Relaxed surfaces of TaAl2Ag6 (I4/mmm)

Miller indices refer to the conventional cell with roughly a = 2.9 Å, c = 36.1 Å. A slab's termination, or an adsorbate's site, needn't be the most stable one. Unless it was free, the lattice is the bulk crystal's, which may come from another functional.

A (109) slab (24 Ag, 8 Al and 4 Ta atoms), relaxed in r2SCAN:
36
Lattice="2.8693 0 0 -1.4346 22.4648 0 0 0 22.1095" pbc="T T F"
Ag 0.002 13.454 7.427
Al -0.001 18.507 7.436
Al 1.433 0.84 7.519
Ag 0.001 8.318 7.508
Ag 1.436 10.89 7.478
Ag 1.435 16.142 7.469
Ag -0.001 3.188 7.582
Ag 1.434 5.754 7.552
Ta 1.433 20.922 7.818
Ag 1.435 9.217 9.84
Ag 0.002 11.768 9.817
Ag 1.437 14.359 9.756
Al 0.001 16.756 9.771
Ag -0.002 1.513 9.949
Ag 1.434 4.096 9.926
Ag 0 6.662 9.888
Ta 1.433 19.221 9.946
Al -0.002 21.665 10.07
Al 0.002 15.02 12.039
Ag 1.435 7.557 12.221
Ag 0.001 10.123 12.183
Ag 1.436 12.706 12.161
Ta 1.437 17.463 12.163
Ag 1.433 2.451 12.293
Ag -0.001 5.003 12.27
Al -0.001 19.928 12.339
Ag 1.432 22.325 12.354
Ta 1.436 15.762 14.291
Ag 1.435 11.031 14.528
Ag -0.002 3.329 14.632
Ag 1.434 5.901 14.602
Ag 0 8.465 14.557
Al 0.002 13.379 14.591
Ag 1.435 20.542 14.64
Ag 1.433 0.765 14.682
Al 0.001 18.177 14.673

A (109) slab with O added as an adsorbate (48 Ag, 16 Al, 1 O and 8 Ta atoms), relaxed in r2SCAN with the first 36 atoms held:
73
Lattice="5.7385 0 0 -1.4346 22.4648 0 0 0 22.1095" pbc="T T F"
Ag 1.436 10.89 6.228
Ag 4.306 10.89 6.228
Ag 0.002 13.454 6.177
Ag 2.871 13.454 6.177
Ag 1.435 16.142 6.219
Ag 4.304 16.142 6.219
Al -0.001 18.507 6.186
Al 2.869 18.507 6.186
Al 1.433 0.84 6.269
Al 4.302 0.84 6.269
Ag -0.001 3.188 6.332
Ag 2.868 3.188 6.332
Ag 1.434 5.754 6.302
Ag 4.304 5.754 6.302
Ag 0.001 8.318 6.258
Ag 2.87 8.318 6.258
Ta 1.433 20.922 6.568
Ta 4.302 20.922 6.568
Ag 1.437 14.359 8.506
Ag 4.306 14.359 8.506
Al 0.001 16.756 8.521
Al 2.87 16.756 8.521
Ag 0 6.662 8.638
Ag 2.869 6.662 8.638
Ag 1.435 9.217 8.59
Ag 4.305 9.217 8.59
Ag 0.002 11.768 8.567
Ag 2.871 11.768 8.567
Ag -0.002 1.513 8.699
Ag 2.867 1.513 8.699
Ag 1.434 4.096 8.676
Ag 4.303 4.096 8.676
Ta 1.433 19.221 8.696
Ta 4.302 19.221 8.696
Al -0.002 21.665 8.82
Al 2.867 21.665 8.82
Al 0.005 15.035 10.85
Al 2.874 15.028 10.841
Ag 0.003 10.125 10.928
Ag 2.873 10.121 10.92
Ag 1.442 12.706 10.878
Ag 4.307 12.707 10.879
Ta 1.435 17.465 10.941
Ta 4.303 17.466 10.941
Ag 1.433 2.459 11.032
Ag 4.303 2.458 11.034
Ag 0 5.013 11.006
Ag 2.87 5.012 11.006
Ag 1.435 7.564 10.958
Ag 4.306 7.565 10.958
Al -0.001 19.946 11.05
Al 2.866 19.936 11.075
Ag 1.432 22.334 11.108
Ag 4.302 22.334 11.108
Al 0.008 13.365 13.209
Ta 1.428 15.797 13.163
Ta 4.327 15.798 13.162
Ag 1.435 5.918 13.332
Ag 4.305 5.918 13.332
Ag 0.002 8.484 13.292
Ag 2.872 8.473 13.285
Ag 1.444 11.045 13.264
Ag 4.303 11.047 13.264
Al 2.875 13.395 13.277
Al 2.871 18.279 13.343
Ag 1.433 0.8 13.428
Ag 4.302 0.802 13.435
Ag -0.001 3.351 13.364
Ag 2.868 3.352 13.364
Al 0.004 18.318 13.386
Ag 1.433 20.603 13.408
Ag 4.306 20.603 13.408
O 0.006 16.737 14.323

A (109) slab with O added as an adsorbate (48 Ag, 16 Al, 1 O and 8 Ta atoms), relaxed in r2SCAN with the first 36 atoms held:
73
Lattice="5.7385 0 0 -1.4346 22.4648 0 0 0 22.1095" pbc="T T F"
Ag 1.436 10.89 6.228
Ag 4.306 10.89 6.228
Ag 0.002 13.454 6.177
Ag 2.871 13.454 6.177
Ag 1.435 16.142 6.219
Ag 4.304 16.142 6.219
Al -0.001 18.507 6.186
Al 2.869 18.507 6.186
Al 1.433 0.84 6.269
Al 4.302 0.84 6.269
Ag -0.001 3.188 6.332
Ag 2.868 3.188 6.332
Ag 1.434 5.754 6.302
Ag 4.304 5.754 6.302
Ag 0.001 8.318 6.258
Ag 2.87 8.318 6.258
Ta 1.433 20.922 6.568
Ta 4.302 20.922 6.568
Ag 1.437 14.359 8.506
Ag 4.306 14.359 8.506
Al 0.001 16.756 8.521
Al 2.87 16.756 8.521
Ag 0 6.662 8.638
Ag 2.869 6.662 8.638
Ag 1.435 9.217 8.59
Ag 4.305 9.217 8.59
Ag 0.002 11.768 8.567
Ag 2.871 11.768 8.567
Ag -0.002 1.513 8.699
Ag 2.867 1.513 8.699
Ag 1.434 4.096 8.676
Ag 4.303 4.096 8.676
Ta 1.433 19.221 8.696
Ta 4.302 19.221 8.696
Al -0.002 21.665 8.82
Al 2.867 21.665 8.82
Al 0.004 15.048 10.827
Al 2.872 15.043 10.83
Ag 0.002 10.115 10.919
Ag 2.871 10.129 10.934
Ag 1.434 12.719 10.9
Ag 4.31 12.719 10.901
Ta 1.439 17.467 10.913
Ta 4.303 17.467 10.914
Ag 1.433 2.448 11.033
Ag 4.303 2.449 11.032
Ag 0 5.002 11.005
Ag 2.869 4.999 11.005
Ag 1.437 7.552 10.952
Ag 4.303 7.552 10.951
Al -0.001 19.932 11.074
Al 2.867 19.939 11.075
Ag 1.432 22.328 11.098
Ag 4.302 22.327 11.097
Al 2.873 13.323 13.233
Ta 1.438 15.796 13.163
Ta 4.306 15.796 13.164
Ag 1.434 5.884 13.332
Ag 4.304 5.884 13.333
Ag 0.001 8.429 13.283
Ag 2.871 8.431 13.285
Ag 1.444 10.976 13.305
Ag 4.3 10.976 13.304
Al 0.003 13.184 13.347
Al 0 18.23 13.347
Ag 1.433 0.768 13.429
Ag 4.301 0.772 13.428
Ag -0.002 3.322 13.368
Ag 2.868 3.322 13.369
Al 2.87 18.226 13.367
Ag 1.435 20.569 13.392
Ag 4.301 20.57 13.391
O 0.003 14.747 14.242
